Relaxed structures from a DFT study of these cases:
- Ti in place of one Co atom 0.7 Å below the Si-terminated CoSi2(111) surface
- Ti in place of one Co atom 3.8 Å below the Si-terminated CoSi2(111) surface

They can include metastable forms, forms that only their symmetry keeps from distorting, and reference structures, such as a clean host or a free molecule. Many lattices were held, and may come from another functional. Learned potentials proposed many of the starting structures, and made any amorphous part.

A slab (15 Co, 32 Si and 1 Ti atoms), relaxed in rev-vdW-DF2 with the first 12 atoms held:
48
Lattice="7.5604 0 0 -3.7802 6.5475 0 0 0 24.3" pbc="T T F"
Si 0 2.183 5.5
Si 3.78 2.183 5.5
Si -1.89 5.456 5.5
Si 1.89 5.456 5.5
Co 1.89 1.091 6.272
Co 5.67 1.091 6.272
Co 0 4.365 6.272
Co 3.78 4.365 6.272
Si 0 0 7.043
Si 3.78 0 7.043
Si -1.89 3.274 7.043
Si 1.89 3.274 7.043
Si 1.899 1.087 8.558
Si 5.67 1.091 8.558
Si -0.008 4.359 8.558
Si 3.779 4.375 8.558
Co 0.008 0.016 9.366
Co 1.89 3.274 9.378
Co 5.652 3.272 9.366
Co 0.01 6.533 9.366
Si -0.011 2.195 10.136
Si 3.774 2.167 10.136
Si -1.89 5.456 10.147
Si 1.906 5.459 10.136
Si 0.013 0.06 11.661
Si 1.89 3.273 11.691
Si 5.612 3.255 11.661
Si 0.045 6.506 11.661
Co 3.727 2.099 12.469
Co -0.046 2.27 12.469
Co -1.89 5.456 12.475
Co 1.989 5.452 12.469
Si 1.773 1.087 13.214
Si 3.841 4.265 13.214
Si 0.055 4.468 13.214
Si 5.67 1.091 13.301
Si 3.566 1.928 14.74
Si -0.115 2.494 14.74
Si 2.216 5.399 14.74
Si -1.891 5.456 14.765
Co 1.433 1.083 15.534
Co 4.015 3.974 15.534
Co 0.22 4.764 15.534
Ti 5.669 1.091 15.987
Si 1.889 3.274 16.127
Si 3.311 0.174 16.428
Si -1.506 3.592 16.428
Si 3.863 6.055 16.428

A slab (15 Co, 32 Si and 1 Ti atoms), relaxed in rev-vdW-DF2 with the first 12 atoms held:
48
Lattice="7.5604 0 0 -3.7802 6.5475 0 0 0 24.3" pbc="T T F"
Si 0 2.183 5.5
Si 3.78 2.183 5.5
Si -1.89 5.456 5.5
Si 1.89 5.456 5.5
Co 1.89 1.091 6.272
Co 5.67 1.091 6.272
Co 0 4.365 6.272
Co 3.78 4.365 6.272
Si 0 0 7.043
Si 3.78 0 7.043
Si -1.89 3.274 7.043
Si 1.89 3.274 7.043
Si 1.897 1.088 8.56
Si 5.665 1.087 8.556
Si 0.007 4.37 8.567
Si 3.787 4.359 8.552
Co 3.782 6.532 9.346
Co 3.778 0.01 9.384
Co 1.917 3.27 9.382
Co 5.666 3.273 9.359
Si 0.001 2.174 10.074
Si 1.893 5.461 10.142
Si 3.802 2.181 10.2
Si -1.892 5.454 10.16
Si 3.767 0.022 11.686
Si -1.876 3.27 11.663
Si 1.963 3.282 11.693
Si 3.76 6.534 11.652
Co 0.06 2.183 12.348
Co -1.915 5.454 12.487
Co 1.861 5.468 12.465
Co 3.849 2.192 12.583
Si 1.934 1.092 13.228
Si -0.02 4.34 13.18
Si 5.737 1.09 13.323
Si 3.74 4.389 13.294
Si 0.086 2.168 14.575
Si 1.683 5.434 14.75
Si -1.957 5.45 14.759
Si 3.821 2.218 14.922
Co -0.178 4.199 15.507
Co 1.856 1.097 15.572
Co 3.592 4.565 15.63
Ti 6.035 1.022 16.087
Si 1.821 3.294 16.165
Si -0.076 6.424 16.279
Si 5.417 3.502 16.431
Si -3.187 6.275 16.806

A slab (15 Co, 32 Si and 1 Ti atoms), relaxed in rev-vdW-DF2 with the first 12 atoms held:
48
Lattice="7.5604 0 0 -3.7802 6.5475 0 0 0 24.3" pbc="T T F"
Si 0 2.183 5.5
Si 3.78 2.183 5.5
Si -1.89 5.456 5.5
Si 1.89 5.456 5.5
Co 1.89 1.091 6.272
Co 5.67 1.091 6.272
Co 0 4.365 6.272
Co 3.78 4.365 6.272
Si 0 0 7.043
Si 3.78 0 7.043
Si -1.89 3.274 7.043
Si 1.89 3.274 7.043
Si 5.713 1.072 8.546
Si 3.742 4.337 8.546
Si -0.005 4.412 8.546
Si 1.89 1.091 8.575
Co -1.89 3.274 9.33
Co 3.839 0.045 9.395
Co 1.821 3.302 9.395
Co 3.789 6.474 9.395
Si -0.034 2.127 10.109
Si 3.749 2.24 10.109
Si -1.825 5.455 10.108
Si 1.889 5.456 10.301
Si -1.89 3.274 11.597
Si 3.881 0.195 11.679
Si 1.671 3.264 11.679
Si -3.663 6.363 11.679
Co -0.144 1.926 12.428
Co 3.629 2.436 12.428
Co -1.596 5.461 12.427
Si 1.89 1.092 13.2
Si 5.432 1.351 13.245
Si -0.106 4.029 13.245
Si 4.124 4.442 13.245
Ti 1.89 5.457 13.199
Si -0.028 2.092 14.773
Si 3.716 2.253 14.773
Si -1.797 5.478 14.772
Co 5.599 1.093 15.508
Co 0.035 4.303 15.507
Co 3.817 4.427 15.508
Co 1.891 1.092 15.563
Si 1.891 5.457 15.781
Si 3.675 0.04 16.238
Si 0.089 0.072 16.24
Si 1.908 3.163 16.238
Si -1.89 3.274 16.166

A slab (15 Co, 32 Si and 1 Ti atoms), relaxed in rev-vdW-DF2 with the first 12 atoms held:
48
Lattice="7.5604 0 0 -3.7802 6.5475 0 0 0 24.3" pbc="T T F"
Si 0 2.183 5.5
Si 3.78 2.183 5.5
Si -1.89 5.456 5.5
Si 1.89 5.456 5.5
Co 1.89 1.091 6.272
Co 5.67 1.091 6.272
Co 0 4.365 6.272
Co 3.78 4.365 6.272
Si 0 0 7.043
Si 3.78 0 7.043
Si -1.89 3.274 7.043
Si 1.89 3.274 7.043
Si 1.881 1.087 8.562
Si 5.634 1.078 8.553
Si 0.038 4.331 8.552
Si 3.793 4.424 8.556
Co -0.041 0.073 9.411
Co 1.972 3.263 9.355
Co 5.665 3.277 9.368
Co -0.04 6.482 9.367
Si 3.825 2.104 10.111
Si 0.045 2.277 10.151
Si 1.878 5.436 10.191
Si -1.968 5.454 10.155
Si 2.146 3.209 11.63
Si -1.862 3.301 11.646
Si 0.012 0.278 11.676
Si -0.155 6.31 11.665
Co 3.927 1.847 12.446
Co 0.189 2.574 12.513
Co -2.153 5.446 12.525
Ti 1.948 5.45 12.852
Si 5.962 1.359 13.166
Si 3.878 3.967 13.223
Si 1.826 1.091 13.269
Si -0.281 4.511 13.581
Si 3.531 2.05 14.811
Si -0.179 2.261 14.897
Si -2.194 5.412 14.892
Co 5.452 0.993 15.338
Si 1.431 5.318 15.268
Co 3.405 4.254 15.406
Co 1.638 1.066 15.611
Co -0.419 4.303 15.969
Si 3.523 6.483 16.147
Si 5.273 3.133 16.276
Si 3.472 0.019 16.402
Si 1.611 3.175 16.437

A slab (15 Co, 32 Si and 1 Ti atoms), relaxed in rev-vdW-DF2 with the first 12 atoms held:
48
Lattice="7.5604 0 0 -3.7802 6.5475 0 0 0 24.3" pbc="T T F"
Si 0 2.183 5.5
Si 3.78 2.183 5.5
Si -1.89 5.456 5.5
Si 1.89 5.456 5.5
Co 1.89 1.091 6.272
Co 5.67 1.091 6.272
Co 0 4.365 6.272
Co 3.78 4.365 6.272
Si 0 0 7.043
Si 3.78 0 7.043
Si -1.89 3.274 7.043
Si 1.89 3.274 7.043
Si 0.001 4.366 8.448
Si 1.913 1.104 8.573
Si 5.632 1.111 8.55
Si 3.778 4.322 8.55
Co -1.87 3.285 9.412
Co 1.879 3.29 9.445
Co 0.008 6.53 9.445
Co 3.755 6.533 9.352
Si -0.002 2.045 10.094
Si 3.78 2.182 10.134
Si -2.01 5.523 10.094
Si 1.986 5.511 10.1
Ti -0.026 4.35 10.941
Si 3.719 6.512 11.74
Si 3.746 0.099 11.808
Si 1.958 3.194 11.808
Si 5.525 3.19 11.777
Co -0.039 2.154 12.47
Co 3.736 2.157 12.549
Co -1.934 5.436 12.47
Si 5.656 1.043 13.29
Si 1.825 1.053 13.33
Si 3.732 4.376 13.29
Si -0.071 4.323 13.417
Si -0.032 2.143 14.842
Si -1.938 5.445 14.842
Si 3.742 2.159 14.871
Si 1.864 5.44 14.923
Co 1.851 1.067 15.642
Co 5.641 1.056 15.564
Co -0.023 4.349 15.597
Co 3.737 4.354 15.566
Si 1.866 3.233 16.305
Si 5.628 3.247 16.266
Si -0.046 6.544 16.304
Si 3.757 6.533 16.31
